Relaxed structures from a DFT study of these cases:
- C on O's site with added F near the interface of amorphous SiO2 on amorphous InGaZnO4 (model 2)
- C on O's site near the interface of amorphous SiO2 on amorphous InGaZnO4 (model 2)

They can include metastable forms and reference structures, such as a clean host or a free molecule. Learned potentials proposed many of the starting structures, and made any amorphous part.

A periodic cell (CGa20In20O149Si35Zn20, charge +3, net moment 1 μB), relaxed in r2SCAN:
245
Lattice="11 0 0 0 11 0 0 0 26.7144" pbc="T T T"
In 8.275 5.672 -0.001
In 10.946 9.098 0.049
O 1.294 6.904 0.069
O 3.58 9.091 0.124
Zn 8.981 1.128 0.207
O 6.987 1.365 0.19
Zn 10.724 3.422 0.49
O 7.222 3.864 0.547
O 6.637 6.835 0.707
O 6.796 9.414 0.879
Zn 5.872 0.072 0.977
O 9.702 10.552 1.003
Ga 2.551 10.508 1.081
Zn 2.781 7.639 1.161
O 9.847 7.843 1.327
Zn 2.405 2.534 1.638
Zn 10.986 6.306 1.639
O 3.88 6.245 1.736
O 4.211 0.021 1.821
O 9.609 2.422 1.842
O 1.508 9.089 1.779
O 1.028 4.134 1.852
O 9.101 5.361 1.986
O 1.593 0.841 2.09
In 8.501 9.183 2.245
Zn 10.523 0.654 2.451
In 7.918 3.471 2.595
In 5.677 6.667 2.585
O 3.451 3.29 3.01
In 2.79 5.236 3.193
O 1.179 6.684 3.219
O 6.613 2.047 3.372
O 7.368 7.7 3.365
In 0.041 3.432 3.535
Ga 4.541 10.207 3.487
O 6.808 5.115 3.609
Ga 8.531 6.13 3.636
Ga 1.576 8.506 3.589
O 8.924 10.761 3.553
O 3.495 8.685 3.709
O 6.341 10.193 3.773
Zn 4.811 2.385 3.99
Zn 1.919 0.715 4.124
O 0.212 1.565 4.279
O 9.283 4.121 4.317
Ga 7.338 0.673 4.4
O 3.816 0.608 4.467
O 4.454 6.221 4.453
O 0.928 9.931 4.581
O 9.618 7.094 4.7
O 1.554 4.517 4.982
Zn 10.079 0.022 5.137
Zn 6.933 8.674 5.127
Ga 5.845 5.168 5.314
In 0.248 6.213 5.458
Ga 3.723 7.696 5.47
O 8.639 1.307 5.606
O 4.656 3.661 5.632
O 1.777 7.716 5.622
O 5.028 8.992 5.957
Ga 2.832 3.62 6.081
O 6.168 0.966 6.175
O 6.718 6.776 6.164
In 9.118 3.187 6.298
O 8.292 9.535 6.268
O 7.206 4.257 6.359
Ga 1.143 9.444 6.449
In 4.302 0.092 6.48
O 2.529 1.828 6.457
O 9.813 5.214 6.898
O 0.027 10.949 6.854
O 3.927 6.705 7.098
Zn 7.825 0.309 7.249
Zn 6.169 2.73 7.153
Ga 7.996 5.846 7.165
O 2.717 9.923 7.278
Ga 0.946 1.413 7.382
O 10.846 2.868 7.498
Zn 5.575 7.706 7.511
O 0.01 8.491 7.672
Ga 9.151 8.8 7.69
O 2.55 4.194 7.834
O 7.978 2.177 8.071
Zn 0.266 4.563 8.218
Ga 2.91 5.963 8.389
O 8.755 7.136 8.412
O 4.484 0.707 8.571
Zn 3.273 2.519 8.746
O 1.092 6.178 8.815
O 5.338 3.185 8.852
O 6.894 5.549 8.852
O 8.352 10.004 8.91
O 5.455 8.782 9.028
O 1.682 1.274 9.091
In 3.641 9.87 9.185
Ga 0.808 7.962 9.262
Ga 8.49 2.598 9.738
Ga 5.515 4.743 9.801
O 2.603 8.108 9.768
O 4.029 5.848 9.863
Ga 8.333 6.029 9.888
O 9.912 1.517 10.206
O 9.097 4.341 10.236
Zn 9.669 10.614 10.191
In 5.254 1.525 10.37
In 6.921 9.072 10.405
Ga 0.708 1.891 10.476
O 0.025 9.119 10.573
O 3.669 2.858 10.717
O 0.944 3.671 10.905
O 7.252 2.18 11.094
O 3.361 10.705 11.089
Ga 3.699 7.206 11.193
O 8.07 7.276 11.196
O 10.847 6.063 11.299
O 5.93 10.771 11.334
Ga 2.646 4.02 11.631
O 6.049 4.92 11.578
O 8.478 9.968 11.699
Zn 10.214 4.027 11.791
O 5.372 7.989 11.845
In 1.542 10.063 11.812
O 0.786 1.016 12.093
O 2.949 5.784 12.28
C 10.992 6.714 12.278
O 2.825 8.385 12.466
In 9.538 8.449 12.533
In 7.38 0.547 12.637
Zn 6.908 3.528 12.578
In 6.724 6.515 12.761
In 4.401 9.849 12.764
O 2.649 3.449 13.382
Zn 1.593 7.221 13.389
O 8.165 4.774 13.454
O 0.385 9.092 13.516
O 6.09 2.123 13.57
O 10.398 3.529 13.634
O 8.965 0.83 13.848
In 1.066 2.074 13.846
O 8.215 7.538 13.92
O 2.415 10.693 13.873
O 5.691 10.712 14.143
In 3.47 5.106 14.295
O 5.295 6.285 14.381
Si 9.189 4.151 14.59
Si 1.186 10.008 14.645
Si 5.559 1.208 14.816
Si 9.488 0.084 15.15
O 0.135 0.178 15.072
O 2.183 6.601 15.145
O 8.972 9.552 15.192
O 4.064 1.601 15.261
O 8.349 3.083 15.447
Si 8.186 8.167 15.431
O 4.066 8.302 15.631
O 1.593 2.626 15.696
O 9.828 5.165 15.699
Si 5.319 7.278 15.71
O 6.616 8.208 15.805
O 1.541 9.065 15.894
O 6.528 1.343 16.103
Si 2.58 7.859 16.149
Si 3.095 2.508 16.176
O 3.858 4.053 16.178
O 9.075 0.779 16.528
Si 7.967 1.947 16.538
O 8.931 7.372 16.59
O 5.11 6.257 16.939
Si 9.407 5.913 17.101
Si 4.645 4.8 17.463
O 3.084 2.006 17.682
O 2.622 7.529 17.698
O 5.911 3.936 17.874
O 8.2 5.156 17.857
O 8.017 2.522 18.029
O 10.581 6.155 18.173
O 0.686 0.809 18.414
Si 7.4 3.919 18.527
O 3.614 4.894 18.668
Si 1.947 1.801 18.81
O 1.331 3.218 19.271
Si 2.585 7.935 19.275
O 9.835 9.778 19.256
O 2.986 9.476 19.499
Si 10.807 0.063 19.576
Si 10.848 6.555 19.739
O 1.119 7.543 19.794
O 2.843 1.114 19.969
O 7.386 3.932 20.126
O 3.632 7.051 20.11
Si 3.764 5.453 20.198
O 9.866 1.132 20.373
O 9.662 7.424 20.426
O 0.092 5.166 20.549
Si 2.523 10.639 20.539
Si 9.261 8.985 20.6
O 0.926 10.526 20.632
Si 1.212 3.998 20.684
O 5.217 5.185 20.761
O 7.67 9.023 20.957
O 2.616 4.724 21.056
Si 6.493 4.448 21.376
Si 9.341 0.572 21.812
O 0.934 2.861 21.8
O 9.786 9.964 21.843
O 7.722 0.502 21.931
O 3.16 10.54 21.989
O 7.339 5.515 22.205
Si 7.201 9.965 22.221
O 5.948 3.217 22.27
O 5.609 9.807 22.292
O 9.988 1.499 22.967
Si 4.392 10.579 22.998
Si 0.416 2.235 23.182
O 4.934 1.043 23.401
O 9.602 4.938 23.391
O 8.864 7.362 23.378
Si 8.254 5.857 23.478
Si 5.362 2.573 23.607
O 7.787 9.657 23.718
O 1.348 1.167 24.004
O 3.99 3.293 24.168
O 0.451 3.437 24.264
O 3.849 9.857 24.334
O 0.92 5.973 24.356
Si 8.852 8.628 24.38
Si 10.75 4.857 24.492
O 6.486 2.752 24.778
O 7.483 5.58 24.845
O 10.273 9.19 24.841
O 3.146 7.309 24.937
Si 4.002 8.631 25.345
O 5.576 8.27 25.411
Si 2.045 6.251 25.478
Si 1.179 1.19 25.62
Si 3.478 3.413 25.685
O 8.164 8.09 25.795
O 2.778 4.845 25.923
O 10.183 4.885 26.046
O 10.755 1.744 26.176
O 2.372 2.265 26.227
O 1.496 10.73 26.251
Si 6.357 2.809 26.388
Si 6.723 8.189 26.519
O 4.745 3.053 26.682

A periodic cell (CGa20In20O149Si35Zn20, charge +3, net moment 1 μB), relaxed in r2SCAN:
245
Lattice="11 0 0 0 11 0 0 0 26.7144" pbc="T T T"
Zn 8.784 1.32 0.1
O 4.568 3.169 0.067
O 1.207 6.957 0.146
O 3.587 8.988 0.062
In 10.748 9.081 0.248
O 6.781 1.438 0.3
Zn 10.797 3.398 0.559
O 7.073 3.95 0.697
O 6.576 6.872 0.742
O 6.517 9.495 0.683
Ga 2.569 10.35 0.821
O 9.415 10.627 0.819
Zn 5.671 0.171 1.209
Zn 2.834 7.607 1.215
O 3.809 0.465 1.48
Zn 2.823 2.155 1.605
Zn 0.111 6.042 1.603
O 9.46 2.461 1.682
O 3.882 6.126 1.689
O 1.363 9.22 1.699
O 1.009 4.256 1.915
O 9.152 5.531 1.888
O 9.686 8.117 1.952
Zn 10.302 0.706 2.232
In 8.088 9.574 2.155
O 1.139 1.321 2.436
In 5.646 6.639 2.617
In 8.142 3.701 2.77
O 3.429 3.159 3.105
In 2.816 5.142 3.125
Ga 8.824 6.9 3.13
O 3.524 8.675 3.109
O 1.142 6.728 3.236
O 6.297 10.612 3.177
O 7.242 7.942 3.347
O 6.765 2.307 3.525
Ga 1.652 8.537 3.493
O 8.978 10.915 3.502
In 0.48 3.087 3.615
O 6.854 5.209 3.564
Ga 4.664 9.962 3.755
Zn 4.928 2.395 3.966
Zn 1.951 0.614 4.113
O 9.707 3.864 4.277
O 3.868 0.531 4.381
Ga 7.435 0.828 4.372
O 4.466 6.165 4.495
O 0.987 9.888 4.559
O 9.455 6.827 4.87
O 1.847 4.512 4.985
O 0.636 1.661 5.134
Zn 10.182 10.955 5.133
Ga 6.064 5.148 5.259
In 0.446 6.149 5.296
Zn 7.015 8.536 5.266
O 5.039 9.038 5.388
O 1.98 7.725 5.545
O 8.8 1.268 5.597
Ga 3.864 7.557 5.615
O 4.958 3.649 5.756
O 6.313 0.879 6.067
Ga 3.105 3.689 6.13
O 6.75 6.759 6.117
O 8.468 9.485 6.11
In 9.425 3.121 6.281
O 7.585 4.356 6.287
Ga 8.556 6.015 6.393
Ga 1.308 9.396 6.445
In 4.369 0.29 6.459
O 2.867 1.901 6.637
O 10.274 5.201 6.778
O 0.12 10.791 6.914
Ga 1.019 1.406 7.089
Zn 7.98 0.27 7.184
Zn 6.445 2.82 7.167
O 2.952 9.882 7.174
O 4.063 6.827 7.307
O 0.169 8.341 7.607
Ga 9.336 8.764 7.556
O 10.973 2.799 7.692
O 2.802 4.219 7.882
Zn 5.901 7.255 7.865
O 8.17 2.103 7.954
O 8.693 7.05 8.029
Zn 0.376 4.538 8.358
Ga 3.005 5.957 8.484
O 4.648 0.799 8.58
Zn 3.23 2.305 8.688
O 5.71 8.932 8.793
O 8.557 9.952 8.762
O 1.22 6.187 8.91
O 1.676 1.108 8.954
O 6.158 3.152 9.139
O 6.444 5.904 9.142
In 3.861 9.891 9.105
Ga 0.966 7.965 9.249
Ga 8.213 6.054 9.542
Ga 8.298 2.701 9.671
O 2.786 8.188 9.763
O 9.031 4.452 10.009
Ga 5.452 4.604 10.041
Zn 9.807 10.682 10.034
Ga 0.58 1.926 10.146
O 9.785 1.585 10.225
O 3.819 5.652 10.195
In 7.129 9.103 10.265
In 5.401 1.504 10.447
O 0.867 3.76 10.43
O 3.898 3.059 10.453
O 0.194 9.106 10.544
O 8.24 7.283 10.967
Ga 2.579 4.182 11.131
O 3.622 10.767 11.079
Ga 3.699 7.325 11.228
O 7.391 2.239 11.263
O 6.225 10.744 11.35
Zn 10.257 4.334 11.546
O 8.717 9.955 11.546
O 1.978 6.092 11.675
O 5.481 7.902 11.716
In 1.708 10.224 11.715
O 0.988 1.169 11.819
O 6.004 4.873 11.77
O 10.784 6.267 11.916
In 9.851 8.359 12.184
C 0.972 6.558 12.308
In 7.805 0.609 12.535
In 6.962 6.502 12.606
O 3.011 8.544 12.566
In 4.777 9.765 12.63
Zn 6.724 3.474 12.812
O 2.317 3.804 12.893
O 10.216 3.642 13.446
O 0.5 9.403 13.389
O 6.164 1.808 13.496
In 0.899 2.308 13.575
O 7.912 4.796 13.692
O 8.762 7.514 13.716
Zn 1.629 7.738 13.732
O 9.159 0.405 14.017
O 4.477 5.922 14.115
O 5.392 10.532 14.38
Si 9.095 4.12 14.596
In 2.728 4.943 14.57
O 1.233 0.634 14.678
O 6.525 7.314 14.675
Si 5.449 1.087 14.78
Si 0.765 10.15 14.885
O 3.93 1.649 14.977
Si 8.022 7.891 15.112
O 1.729 3.237 15.338
Si 5.111 6.795 15.308
O 7.885 9.465 15.31
O 8.426 2.863 15.365
O 1.988 6.75 15.403
Si 9.046 10.592 15.402
O 1.967 9.301 15.577
O 4.235 8.092 15.683
O 10.439 9.829 15.729
O 9.749 5.05 15.776
Si 3.018 2.493 15.997
O 6.327 1.457 16.101
Si 2.703 8.01 16.21
O 3.929 3.869 16.254
Si 7.846 1.874 16.526
O 8.532 7.199 16.454
O 8.747 0.554 16.637
O 5.362 5.957 16.664
Si 9.238 5.887 17.102
O 2.647 1.723 17.319
Si 4.718 4.689 17.43
O 2.662 7.881 17.78
O 8.004 2.492 17.997
O 8.141 5.093 17.974
O 5.854 3.811 18.093
O 10.395 6.345 18.131
O 0.469 0.728 18.413
O 3.623 5.061 18.532
Si 7.382 3.827 18.628
Si 1.754 1.715 18.653
O 1.241 3.179 19.102
Si 2.562 8.003 19.393
O 9.792 9.704 19.392
Si 10.692 0.039 19.663
Si 10.775 6.586 19.709
O 2.776 1.137 19.764
O 1.073 7.539 19.777
O 2.97 9.495 19.799
Si 3.737 5.442 20.116
O 7.395 3.808 20.232
O 3.587 7.041 20.17
O 9.709 1.099 20.41
O 0.039 5.132 20.396
Si 1.149 3.954 20.531
O 9.646 7.394 20.56
Si 2.48 10.794 20.613
O 5.166 5.075 20.695
Si 9.217 8.946 20.747
O 0.879 10.684 20.735
O 2.567 4.653 20.887
O 7.628 8.99 21.113
Si 6.439 4.409 21.402
O 0.869 2.832 21.674
Si 9.268 0.578 21.887
O 9.748 9.974 21.956
O 3.182 10.946 22.034
O 7.659 0.493 22.063
O 7.237 5.563 22.174
O 5.905 3.239 22.383
O 5.547 9.861 22.382
Si 7.147 9.958 22.35
O 9.941 1.559 22.976
Si 0.389 2.281 23.11
Si 4.362 10.695 23.078
O 9.456 4.904 23.41
O 8.803 7.359 23.423
Si 8.141 5.871 23.464
O 4.977 1.072 23.648
Si 5.322 2.641 23.745
O 7.748 9.641 23.845
O 1.298 1.22 23.971
O 0.461 3.528 24.137
O 3.911 3.346 24.223
O 3.742 9.831 24.3
O 0.708 6.068 24.409
Si 10.632 4.852 24.487
Si 8.815 8.586 24.474
O 7.327 5.625 24.811
O 6.394 2.908 24.939
O 2.985 7.312 24.883
O 10.257 9.05 24.986
Si 3.948 8.56 25.244
O 5.501 8.116 25.292
Si 1.874 6.305 25.489
Si 1.073 1.254 25.582
Si 3.336 3.482 25.717
O 2.593 4.896 25.915
O 8.117 8.05 25.892
O 10.085 4.807 26.043
O 10.644 1.822 26.083
O 2.256 2.307 26.224
O 1.343 10.81 26.266
Si 6.596 8.17 26.472
Si 6.201 2.899 26.551
In 8.136 5.587 26.659

A periodic cell (CGa20In20O149Si35Zn20, charge +4), relaxed in r2SCAN:
245
Lattice="11 0 0 0 11 0 0 0 26.7144" pbc="T T T"
In 10.924 9.121 0.035
O 1.289 6.868 0.064
O 3.562 9.092 0.136
Zn 8.987 1.14 0.186
O 6.995 1.363 0.191
Zn 10.727 3.436 0.48
O 7.225 3.867 0.558
O 6.653 6.828 0.721
Zn 5.852 0.069 0.929
O 6.768 9.404 0.894
O 9.69 10.567 1.003
Ga 2.532 10.517 1.07
Zn 2.747 7.641 1.154
O 9.854 7.862 1.333
Zn 2.408 2.545 1.602
Zn 10.979 6.31 1.632
O 3.869 6.275 1.745
O 4.202 0.031 1.802
O 1.025 4.146 1.843
O 1.492 9.099 1.784
O 9.617 2.444 1.855
O 9.09 5.38 1.989
O 1.587 0.857 2.088
In 8.491 9.189 2.237
Zn 10.51 0.665 2.446
In 7.919 3.496 2.602
In 5.674 6.676 2.584
O 3.448 3.313 2.977
In 2.773 5.25 3.186
O 1.159 6.692 3.234
O 6.606 2.07 3.368
O 7.353 7.724 3.386
In 0.038 3.413 3.516
Ga 4.508 10.238 3.468
O 8.884 10.783 3.536
O 6.801 5.14 3.629
Ga 8.524 6.157 3.639
Ga 1.516 8.519 3.594
O 3.433 8.742 3.785
O 6.289 10.203 3.843
Zn 4.8 2.413 3.961
Zn 1.887 0.682 4.13
O 0.197 1.556 4.297
O 9.312 4.157 4.332
Ga 7.332 0.688 4.375
O 3.791 0.643 4.455
O 4.428 6.259 4.455
O 0.844 9.913 4.612
O 9.597 7.109 4.728
O 1.537 4.503 4.981
Zn 10.042 0.011 5.134
Zn 6.912 8.675 5.156
Ga 5.806 5.208 5.322
In 0.207 6.17 5.464
Ga 3.667 7.717 5.481
O 8.623 1.351 5.589
O 4.63 3.671 5.616
O 1.704 7.703 5.678
O 5.003 9 6.041
Ga 2.804 3.59 6.066
O 6.153 1.013 6.202
O 8.295 9.6 6.232
In 9.1 3.228 6.294
O 6.63 6.802 6.252
In 4.321 0.085 6.443
O 7.173 4.295 6.353
O 2.499 1.807 6.499
Ga 1.055 9.384 6.499
O 10.946 10.921 6.901
O 9.74 5.249 6.955
Zn 6.148 2.788 7.116
O 3.861 6.702 7.092
Zn 7.827 0.389 7.221
Ga 7.92 5.867 7.237
O 2.651 10.017 7.162
Ga 0.898 1.393 7.38
O 10.823 2.859 7.538
Zn 5.442 7.77 7.566
Ga 9.152 8.878 7.655
O 2.603 4.117 7.833
O 10.971 8.5 7.858
O 7.963 2.222 8.109
Ga 2.838 5.878 8.325
Zn 10.994 4.568 8.393
O 8.581 7.293 8.38
O 4.486 0.708 8.585
Zn 3.313 2.513 8.715
O 5.318 3.279 8.832
O 1.081 6.075 8.865
O 8.273 10.1 8.873
O 7.134 5.406 8.991
O 1.681 1.121 9.14
In 3.095 10.268 9.157
O 5.19 8.582 9.295
Ga 0.592 7.761 9.508
O 2.438 8.286 9.592
Ga 8.664 2.71 9.7
Ga 5.589 4.841 9.779
O 4.035 5.906 9.793
Ga 8.602 6.189 9.914
O 9.444 4.4 9.991
O 9.994 1.528 10.205
In 5.5 1.621 10.218
Zn 9.628 10.671 10.157
In 6.902 9.207 10.299
Ga 0.752 1.906 10.53
Ga 3.98 7.653 10.498
O 3.701 2.597 10.727
O 10.944 9.258 10.674
O 1.123 3.681 10.946
O 10.291 6.698 10.903
O 7.398 2.281 11.057
O 7.702 7.346 11.109
O 3.261 10.362 11.231
O 5.942 10.867 11.313
Zn 10.661 4.827 11.534
O 5.838 4.888 11.627
Ga 2.836 3.826 11.668
O 8.475 9.954 11.672
In 1.392 10.005 11.914
O 2.011 7.615 12.024
O 5.021 8.052 12.028
O 0.944 1.055 12.169
In 9.49 8.204 12.219
O 2.937 5.694 12.328
Zn 6.936 3.587 12.528
In 7.511 0.602 12.578
C 1.889 6.506 12.553
In 6.521 6.57 12.708
In 4.487 9.938 12.819
O 2.737 3.376 13.436
O 8.098 4.902 13.397
O 6.162 2.134 13.501
O 10.536 3.98 13.461
O 9.159 0.991 13.733
In 0.88 2.3 13.784
O 8.123 7.598 13.783
O 10.994 8.346 13.821
O 2.268 9.797 13.788
Zn 0.554 6.405 14.232
O 5.813 10.732 14.16
Si 9.242 4.384 14.426
In 3.449 5.016 14.436
O 5.224 6.173 14.378
Si 0.952 9.407 14.67
Si 5.685 1.25 14.788
O 0.1 10.762 14.899
Si 9.503 0.089 15.022
O 8.575 9.774 15.074
O 4.147 1.494 15.227
Si 8.056 8.272 15.27
O 8.639 3.256 15.382
O 9.951 5.51 15.47
O 2.097 6.255 15.496
O 1.597 2.462 15.635
O 3.919 8.112 15.624
Si 5.238 7.175 15.698
O 6.501 8.141 15.706
O 6.725 1.515 15.999
Si 3.107 2.344 16.136
O 1.349 8.707 16.055
O 3.879 3.883 16.227
Si 2.52 7.63 16.325
O 9.287 0.918 16.379
Si 8.187 2.091 16.434
O 8.905 7.576 16.447
O 5.076 6.143 16.92
Si 9.409 6.14 16.985
Si 4.662 4.686 17.49
O 3.049 1.796 17.618
O 8.224 5.26 17.636
O 8.216 2.664 17.926
O 5.992 3.907 17.866
O 2.748 7.481 17.875
O 10.57 6.325 18.076
O 0.671 0.671 18.409
Si 7.509 4.016 18.443
O 3.63 4.798 18.686
Si 1.927 1.669 18.777
O 1.324 3.109 19.185
O 9.826 9.68 19.277
Si 2.627 7.865 19.448
Si 10.797 10.963 19.597
Si 10.84 6.545 19.7
O 3.054 9.387 19.71
O 1.116 7.509 19.86
O 2.831 1.046 19.958
O 7.513 4.074 20.042
Si 3.752 5.316 20.239
O 3.62 6.915 20.268
O 9.846 1.049 20.356
O 0.071 5.084 20.368
O 9.636 7.346 20.431
Si 1.163 3.897 20.594
Si 9.228 8.908 20.624
Si 2.516 10.614 20.63
O 0.919 10.466 20.67
O 5.208 5.005 20.76
O 2.569 4.579 21.034
O 7.635 8.946 20.966
Si 6.577 4.429 21.34
O 0.822 2.793 21.722
Si 9.303 0.513 21.798
O 7.683 0.445 21.878
O 9.75 9.903 21.854
O 3.12 10.655 22.095
O 7.328 5.561 22.176
Si 7.149 9.921 22.201
O 6.14 3.161 22.251
O 5.552 9.784 22.257
O 9.928 1.451 22.955
Si 4.408 10.607 23.033
Si 0.355 2.203 23.142
O 5.042 1.037 23.423
O 9.586 4.96 23.356
O 8.865 7.386 23.376
Si 8.243 5.885 23.459
Si 5.473 2.573 23.587
O 7.721 9.645 23.711
O 1.303 1.156 23.972
O 4.082 3.299 24.117
O 0.414 3.426 24.196
O 0.912 5.959 24.341
Si 8.821 8.652 24.377
O 3.887 9.892 24.381
Si 10.733 4.851 24.457
O 6.564 2.774 24.784
O 7.473 5.602 24.825
O 10.23 9.248 24.837
O 3.113 7.337 24.924
O 5.555 8.235 25.434
Si 3.991 8.634 25.357
Si 2.042 6.242 25.458
Si 1.175 1.199 25.589
Si 3.514 3.408 25.622
O 8.152 8.105 25.798
O 2.81 4.84 25.86
O 10.165 4.869 26.013
O 10.761 1.761 26.171
O 2.389 2.268 26.165
O 1.484 10.742 26.238
Si 6.377 2.81 26.386
Si 6.713 8.179 26.528
O 4.759 3.041 26.646
In 8.271 5.662 26.693

A periodic cell (CGa20In20O149Si35Zn20, charge +2), relaxed in r2SCAN:
245
Lattice="11 0 0 0 11 0 0 0 26.7144" pbc="T T T"
In 8.309 5.694 0.023
O 1.276 6.976 0.029
In 10.963 9.108 0.045
Zn 8.947 1.141 0.239
O 6.948 1.392 0.199
O 3.543 9.095 0.182
Zn 10.648 3.439 0.558
O 7.199 3.909 0.558
O 6.706 6.876 0.714
O 6.806 9.445 0.915
Zn 5.845 0.084 0.968
O 9.726 10.57 1.008
Ga 2.515 10.562 1.103
Zn 2.709 7.638 1.255
O 9.826 7.832 1.288
Zn 2.299 2.628 1.661
O 3.959 6.282 1.691
Zn 10.985 6.314 1.662
O 4.185 0.099 1.808
O 9.486 2.413 1.793
O 1.438 9.185 1.778
O 0.925 4.184 1.904
O 9.102 5.368 2.033
O 1.578 0.91 2.121
In 8.55 9.208 2.252
Zn 10.529 0.768 2.437
In 7.895 3.513 2.626
In 5.747 6.705 2.566
O 3.355 3.358 3.048
O 1.375 6.804 2.97
In 2.848 5.339 3.215
O 6.551 2.101 3.386
O 7.457 7.728 3.419
Ga 4.482 10.316 3.479
O 8.872 10.857 3.52
O 6.803 5.165 3.644
Ga 1.494 8.571 3.594
In 0.097 3.671 3.746
Ga 8.606 6.127 3.738
O 3.431 8.818 3.726
O 6.271 10.245 3.827
Zn 4.753 2.464 4.007
Zn 1.884 0.855 4.197
O 0.158 1.708 4.259
Ga 7.322 0.718 4.358
O 9.217 4.181 4.394
O 4.454 6.35 4.378
O 3.797 0.695 4.503
O 0.785 10.042 4.519
O 9.861 7.014 4.69
Zn 10.019 0.192 5.105
O 1.508 4.713 5.104
Zn 6.857 8.719 5.114
Ga 5.745 5.258 5.307
Ga 3.663 7.787 5.415
O 1.732 7.841 5.545
O 8.552 1.438 5.6
O 4.564 3.744 5.6
O 4.955 9.068 6.028
Ga 2.757 3.7 6.128
In 0.199 6.373 6.082
O 6.603 6.852 6.169
O 8.189 9.696 6.159
O 6.101 1.07 6.312
O 2.352 1.903 6.341
Ga 0.977 9.524 6.341
In 8.997 3.32 6.376
O 7.046 4.332 6.384
In 4.293 0.112 6.515
O 10.887 0.029 6.891
O 3.934 6.649 6.925
O 2.529 10.134 7.096
Zn 6.077 2.834 7.18
O 9.535 5.333 7.184
Zn 7.811 0.476 7.253
Ga 0.84 1.522 7.346
Ga 7.737 5.905 7.298
O 10.793 3 7.498
Zn 5.421 7.812 7.522
O 10.828 8.409 7.456
Ga 9.021 8.927 7.555
O 2.731 4.158 7.92
O 7.996 2.323 8.147
O 1.013 6.136 8.184
Ga 2.911 6.01 8.275
O 8.231 7.486 8.387
Zn 10.918 4.572 8.595
O 4.3 0.673 8.654
Zn 3.312 2.561 8.835
O 8.351 10.197 8.828
O 5.333 3.214 8.946
O 7.203 5.304 9.04
O 1.622 1.334 9.1
O 2.539 8.036 9.146
In 2.685 10.326 9.124
Ga 0.634 7.84 9.151
O 5.363 8.535 9.26
O 4.144 5.963 9.712
Ga 8.65 2.753 9.783
Ga 5.613 4.819 9.839
Ga 8.7 6.229 9.809
O 0.568 9.698 9.993
Zn 9.812 10.607 10.059
In 5.475 1.486 10.243
O 9.517 4.445 10.171
In 7.107 9.024 10.246
O 9.959 1.537 10.277
O 10.351 7.12 10.295
Ga 4.044 7.771 10.405
Ga 0.702 1.958 10.587
O 3.688 2.477 10.852
O 1.077 3.754 10.986
O 7.388 2.197 11.077
O 3.331 9.956 11.077
O 7.783 7.131 11.173
O 6.071 10.728 11.284
O 8.75 9.722 11.579
Ga 2.799 3.74 11.732
O 5.858 4.754 11.673
O 2.422 7.555 11.689
Zn 10.55 4.789 11.919
In 1.419 9.925 11.893
O 5.167 7.984 11.982
O 1.029 1.008 12.146
O 3.234 5.606 12.239
In 9.523 7.779 12.327
C 2.284 6.518 12.375
In 7.659 0.443 12.463
Zn 6.915 3.449 12.615
In 6.485 6.449 12.742
In 4.567 9.833 12.754
O 0.375 8.766 13.417
O 6.267 1.902 13.526
O 2.554 3.412 13.501
O 8.044 4.765 13.515
Zn 0.617 6.553 13.542
O 10.364 3.589 13.61
O 9.148 0.773 13.775
O 2.535 10.074 13.8
In 0.842 2.102 13.896
O 7.975 7.554 13.854
O 5.791 10.533 14.207
O 5.179 6.131 14.446
In 3.343 5.032 14.461
Si 9.14 4.166 14.568
Si 1.188 9.636 14.589
Si 5.716 1.05 14.8
O 0.22 10.905 14.931
Si 9.564 10.956 15.086
O 4.202 1.468 15.225
O 8.824 9.537 15.217
O 1.921 6.315 15.301
O 8.387 3.042 15.438
Si 8.023 8.143 15.365
O 1.645 2.329 15.711
O 9.805 5.165 15.691
O 3.875 8.035 15.669
Si 5.217 7.136 15.761
O 6.461 8.133 15.83
O 1.363 8.794 15.933
O 6.68 1.202 16.095
Si 3.166 2.288 16.154
O 3.859 3.871 16.223
Si 2.401 7.591 16.219
O 9.283 0.784 16.435
Si 8.096 1.876 16.514
O 8.791 7.33 16.515
O 5.091 6.1 16.995
Si 9.336 5.919 17.075
Si 4.659 4.627 17.498
O 3.145 1.795 17.669
O 8.18 5.095 17.849
O 2.523 7.373 17.784
O 5.94 3.771 17.884
O 8.116 2.452 18.013
O 10.506 6.22 18.147
O 0.719 0.676 18.42
Si 7.437 3.822 18.523
O 3.635 4.732 18.705
Si 1.988 1.664 18.796
O 1.378 3.097 19.225
Si 2.543 7.826 19.343
O 9.836 9.688 19.278
O 2.974 9.36 19.562
Si 10.82 10.966 19.59
Si 10.799 6.498 19.737
O 1.077 7.467 19.889
O 2.861 1.004 19.988
O 7.41 3.87 20.125
O 3.609 6.933 20.136
Si 3.76 5.338 20.217
O 9.883 1.063 20.351
O 0.063 5.052 20.438
O 9.618 7.348 20.464
Si 1.196 3.898 20.626
Si 9.236 8.919 20.629
Si 2.521 10.545 20.586
O 0.923 10.444 20.667
O 5.221 5.104 20.775
O 7.643 8.986 20.976
O 2.586 4.627 21.052
Si 6.522 4.401 21.382
Si 9.333 0.536 21.795
O 0.892 2.781 21.75
O 7.711 0.486 21.874
O 9.765 9.923 21.851
O 3.141 10.478 22.043
O 7.35 5.489 22.203
Si 7.185 9.963 22.222
O 5.979 3.181 22.287
O 5.595 9.812 22.32
O 9.962 1.47 22.951
Si 4.381 10.579 23.045
Si 0.389 2.217 23.167
O 4.907 1.058 23.406
O 9.616 4.994 23.381
O 8.819 7.405 23.356
Si 8.252 5.884 23.48
Si 5.354 2.582 23.63
O 7.791 9.708 23.718
O 1.325 1.177 24.009
O 3.986 3.322 24.176
O 0.431 3.449 24.206
O 0.935 5.98 24.343
Si 8.855 8.666 24.371
O 3.865 9.9 24.407
Si 10.758 4.873 24.487
O 6.473 2.774 24.798
O 10.289 9.197 24.823
O 7.507 5.612 24.859
O 3.154 7.349 24.924
Si 3.99 8.657 25.41
Si 2.046 6.301 25.472
O 5.567 8.303 25.465
Si 1.161 1.238 25.63
Si 3.465 3.458 25.695
O 8.165 8.156 25.783
O 2.777 4.895 25.927
O 10.193 4.888 26.039
O 10.736 1.786 26.178
O 2.343 2.327 26.225
O 1.5 10.784 26.253
Si 6.339 2.845 26.411
Si 6.745 8.233 26.537
O 4.727 3.095 26.692
